Relaxed structures: I-42m Zr3GeO8(001) on F-43m BeSe(100)

1 cell of Zr3GeO8(001) on 2 of BeSe(100), with [100] along [001]; the film is strained by +2.9% and +2.9% in the plane and −1.6% along its normal. The learned potential PET-MAD placed the film on the substrate, for up to three pairs of terminations. DFT then relaxed up to 6 Å on each side of the interface, with the rest of the substrate held and the rest of the film rigid, and the same atoms of each slab alone.

The interface (14 Be, 4 Ge, 32 O, 14 Se and 12 Zr atoms), relaxed in r2SCAN+rVV10:
76
Lattice="3.6455 3.6455 0 -3.6455 3.6455 0 0 0 50.4" pbc="T T F"
Be -1.81 5.47 6.648
Se -1.821 3.479 6.723
Se 1.823 3.814 6.723
Be -3.644 3.646 8.059
Be 0.001 3.641 8.062
Se 0.007 1.82 9.368
Se -0.006 5.467 9.365
Be -1.823 1.823 10.644
Be 1.823 1.823 10.654
Se -1.823 3.646 11.928
Se 1.823 3.646 11.928
Be 0 0 13.217
Be 0 3.646 13.217
Se 0 1.823 14.506
Se 0 5.468 14.506
Be -1.823 1.823 15.795
Be 1.823 1.823 15.795
Se -1.823 3.646 17.084
Se 1.823 3.646 17.084
Be -0.002 3.641 18.362
Be 3.644 3.643 18.377
Se -0.009 1.833 19.657
Se -0.007 5.449 19.653
Be -1.829 5.451 20.943
Be 1.809 5.457 20.946
Se -1.987 3.637 22.231
Se 1.949 3.632 22.236
Be -0.024 3.604 23.151
O -0.021 2.24 24.032
O -0.014 4.959 24.043
Zr -1.867 5.391 24.834
Zr 1.806 5.34 24.852
O -2.153 3.549 25.696
O 2.351 3.538 25.684
O 0.183 1.982 26.563
O 0.212 5.093 26.578
Zr -3.504 3.531 27.421
Ge 0.164 3.535 27.447
O -1.398 3.535 28.322
O 1.717 3.524 28.341
O 0.154 1.298 29.082
O 0.155 5.768 29.087
Zr -1.667 1.711 30.002
Zr -1.667 5.356 29.999
O -1.263 3.537 30.932
O 1.568 3.529 30.931
O 0.135 1.427 31.648
O 0.168 5.638 31.646
Ge -3.491 3.532 32.572
Zr 0.156 3.532 32.571
O -1.951 3.545 33.496
O 2.259 3.513 33.496
O 0.152 2.113 34.211
O 0.158 4.945 34.211
Zr -1.667 1.711 35.141
Zr -1.667 5.356 35.144
O -2.078 3.529 36.073
O 2.382 3.537 36.075
O 0.168 1.993 36.789
O 0.134 5.073 36.79
Zr -3.49 3.532 37.713
Ge 0.155 3.532 37.714
O -1.386 3.513 38.638
O 1.694 3.545 38.639
O 0.138 1.302 39.402
O 0.125 5.803 39.403
Zr -1.663 1.732 40.285
Zr -1.687 5.466 40.308
O -1.48 3.59 41.15
O 1.295 3.6 41.133
O -0.231 1.529 42.126
O -0.256 5.663 42.14
Zr -0.153 3.6 42.783
Ge 3.453 3.599 43.066
O -2.166 3.596 43.702
O 1.766 3.608 43.719

The strained slab of I-42m Zr3GeO8(001) alone (4 Ge, 32 O and 12 Zr atoms), relaxed in r2SCAN+rVV10:
48
Lattice="3.6455 3.6455 0 -3.6455 3.6455 0 0 0 33.6" pbc="T T F"
O 0.103 1.821 6.928
O 0.103 5.21 6.928
Zr -1.72 5.338 7.838
Zr 1.926 5.338 7.836
O -2.101 3.515 8.678
O 2.307 3.516 8.678
O 0.106 1.964 9.528
O 0.1 5.068 9.528
Ge 0.103 3.516 10.411
Zr 0.103 7.162 10.384
O -1.453 3.512 11.302
O 1.66 3.519 11.302
O 0.105 1.279 12.048
O 0.101 5.755 12.047
Zr -1.72 5.343 12.963
Zr 1.926 5.343 12.966
O -1.315 3.523 13.896
O 1.516 3.516 13.895
O 0.082 1.414 14.612
O 0.116 5.625 14.611
Zr 0.104 3.518 15.535
Ge 0.102 7.164 15.536
O -2.004 3.531 16.461
O 2.207 3.5 16.46
O 0.1 2.1 17.176
O 0.105 4.932 17.176
Zr -1.719 5.343 18.109
Zr 1.926 5.343 18.106
O -2.13 3.516 19.038
O 2.33 3.523 19.039
O 0.116 1.979 19.753
O 0.082 5.059 19.755
Ge 0.102 3.519 20.679
Zr 0.104 7.164 20.678
O -1.438 3.5 21.603
O 1.642 3.531 21.603
O 0.086 1.289 22.366
O 0.072 5.79 22.367
Zr -1.715 1.719 23.249
Zr -1.739 5.452 23.272
O -1.532 3.577 24.114
O 1.243 3.587 24.098
O -0.283 1.516 25.091
O -0.308 5.65 25.105
Zr -0.205 3.586 25.747
Ge 3.4 3.586 26.03
O -2.219 3.583 26.666
O 1.714 3.594 26.683

The interface (14 Be, 4 Ge, 32 O, 14 Se and 12 Zr atoms), relaxed in r2SCAN+rVV10:
76
Lattice="3.6455 3.6455 0 -3.6455 3.6455 0 0 0 50.4" pbc="T T F"
Be -1.81 5.47 6.648
Se -1.821 3.479 6.723
Se 1.823 3.814 6.723
Be -3.644 3.646 8.059
Be 0.001 3.641 8.062
Se 0.007 1.82 9.368
Se -0.006 5.467 9.365
Be -1.823 1.823 10.644
Be 1.823 1.823 10.654
Se -1.823 3.646 11.928
Se 1.823 3.646 11.928
Be 0 0 13.217
Be 0 3.646 13.217
Se 0 1.823 14.506
Se 0 5.468 14.506
Be -1.823 1.823 15.795
Be 1.823 1.823 15.795
Se -1.823 3.646 17.084
Se 1.823 3.646 17.084
Be 0.001 0.001 18.372
Be -0.002 3.647 18.363
Se 0.018 1.834 19.656
Se -0.022 5.46 19.656
Be 1.82 5.47 20.893
Be 1.82 1.821 20.985
Se -1.951 3.571 22.221
Se 1.934 3.731 22.255
Be -0.021 3.643 23.198
O 0.135 2.227 24.036
O -0.181 5.043 24.065
Ge 1.792 1.793 24.658
Zr 1.822 5.433 24.845
O -2.13 3.857 25.514
O 1.994 3.317 25.64
O -0.41 1.827 26.513
O 0.507 5.352 26.527
Zr -3.497 3.629 27.297
Zr 0.254 3.551 27.45
O -1.649 3.869 28.246
O 2.044 3.019 28.287
O -0.07 1.576 29.039
O 0.483 5.143 29.086
Zr -1.606 5.214 29.951
Ge 2.041 5.213 29.952
O -1.593 3.107 30.876
O 2.022 3.672 30.876
O 0.621 1.564 31.591
O -0.192 5.216 31.591
Zr 0.219 3.391 32.524
Zr 0.219 7.036 32.522
O -1.608 2.98 33.454
O 2.045 3.795 33.455
O 0.501 1.581 34.169
O -0.064 5.193 34.171
Ge -1.605 5.213 35.094
Zr 2.04 5.214 35.094
O 2.053 3.107 36.019
O -1.624 3.672 36.019
O -0.192 1.57 36.734
O 0.622 5.21 36.734
Zr 0.219 3.391 37.664
Zr 0.219 7.037 37.667
O 2.037 2.98 38.596
O -1.601 3.795 38.597
O -0.044 1.555 39.333
O 0.482 5.217 39.329
Ge 2.041 5.209 40.222
Zr -1.603 5.211 40.255
O -1.601 3.113 41.113
O 2.034 3.662 41.113
O 0.601 1.565 41.956
O -0.156 5.214 41.955
Zr 0.23 3.39 42.799
Zr 0.231 7.033 42.802
O -1.594 3.274 43.721
O 2.051 3.505 43.72

The strained slab of I-42m Zr3GeO8(001) alone (4 Ge, 32 O and 12 Zr atoms), relaxed in r2SCAN+rVV10:
48
Lattice="3.6455 3.6455 0 -3.6455 3.6455 0 0 0 33.6" pbc="T T F"
O -0.032 1.415 6.923
O -0.313 5.089 6.952
Ge -1.99 5.08 7.575
Zr 1.694 5.077 7.849
O 1.58 3.017 8.487
O -2.007 3.514 8.524
O -0.509 1.436 9.504
O 0.389 5.104 9.505
Zr 0.143 3.211 10.309
Zr 0.202 6.955 10.368
O 1.964 2.96 11.225
O -1.643 3.804 11.221
O -0.093 1.581 12.013
O 0.455 5.317 12.04
Zr -1.637 5.243 12.914
Ge 2.009 5.241 12.914
O -1.625 3.135 13.839
O 1.99 3.701 13.839
O 0.59 1.593 14.554
O -0.224 5.244 14.554
Zr 0.187 3.42 15.487
Zr 0.187 7.065 15.484
O -1.64 3.009 16.416
O 2.013 3.824 16.417
O 0.469 1.609 17.132
O -0.096 5.221 17.133
Ge -1.637 5.241 18.057
Zr 2.008 5.242 18.056
O 2.021 3.135 18.981
O -1.656 3.701 18.981
O -0.224 1.599 19.697
O 0.59 5.238 19.696
Zr 0.187 3.419 20.627
Zr 0.187 7.065 20.629
O 2.006 3.009 21.559
O -1.632 3.824 21.56
O -0.076 1.584 22.295
O 0.45 5.245 22.292
Zr -1.635 5.24 23.218
Ge 2.009 5.238 23.185
O -1.633 3.141 24.075
O 2.002 3.691 24.076
O 0.569 1.594 24.919
O -0.188 5.242 24.918
Zr 0.199 3.418 25.762
Zr 0.199 7.061 25.765
O -1.626 3.302 26.683
O 2.019 3.533 26.683

The interface (14 Be, 4 Ge, 32 O, 14 Se and 12 Zr atoms), relaxed in r2SCAN+rVV10:
76
Lattice="3.6455 3.6455 0 -3.6455 3.6455 0 0 0 51.2" pbc="T T F"
Se -1.826 3.645 6.507
Be -3.177 3.644 8.055
Be -0.479 3.645 8.057
Se 0.001 1.821 9.212
Se -0.004 5.468 9.213
Be 1.821 1.847 10.513
Be 1.821 5.441 10.509
Se -1.822 3.642 11.78
Se 1.824 3.645 11.803
Be 0 0 13.071
Be 0 3.646 13.071
Se 0 1.823 14.36
Se 0 5.468 14.36
Be -1.823 1.823 15.648
Be 1.823 1.823 15.648
Se -1.823 3.646 16.937
Se 1.823 3.646 16.937
Be 0 0 18.226
Be 0 3.646 18.226
Se 0.013 1.824 19.49
Se -0.001 5.471 19.529
Be -1.779 1.872 20.775
Be -1.85 5.425 20.81
Se 1.817 3.673 21.977
Se -1.84 3.62 22.173
Be 0.13 3.835 23.386
Be 3.39 3.611 23.504
Se 0.153 1.893 24.269
O 0.334 4.665 24.729
O 2.814 3.155 24.902
Zr -1.412 5.088 25.863
Zr 1.946 4.782 25.997
O -1.337 3.134 26.71
O 1.461 2.997 26.969
O 0.131 5.237 27.446
O -0.072 0.937 27.514
Zr 0.001 3.012 28.415
Ge 0.026 6.724 28.459
O -2.073 3.075 29.341
O 2.166 2.998 29.409
O 0.052 4.449 30.042
O 0.029 1.606 30.062
Zr -1.778 4.829 30.995
Zr 1.867 4.829 30.992
O -2.189 3.002 31.924
O 2.271 3.01 31.925
O 0.057 1.466 32.64
O 0.023 4.546 32.641
Ge 0.043 3.005 33.565
Zr 0.045 6.65 33.564
O -1.497 2.987 34.489
O 1.583 3.018 34.489
O 0.046 0.773 35.205
O 0.041 5.232 35.205
Zr -1.779 4.829 36.135
Zr 1.867 4.829 36.138
O -1.374 3.01 37.068
O 1.457 3.002 37.067
O 0.023 0.9 37.784
O 0.057 5.111 37.782
Zr 0.045 3.005 38.707
Ge 0.043 6.651 38.708
O -2.063 3.018 39.632
O 2.148 2.986 39.632
O 0.013 1.631 40.396
O 0.027 4.421 40.395
Zr -1.774 4.851 41.278
Zr 1.847 4.939 41.301
O -2.462 3.073 42.127
O 2.054 3.063 42.143
O -0.367 1.491 43.134
O -0.342 4.648 43.119
Zr -0.264 6.718 43.776
Ge -0.304 3.072 44.059
O -1.991 3.081 44.712
O 1.368 3.069 44.695
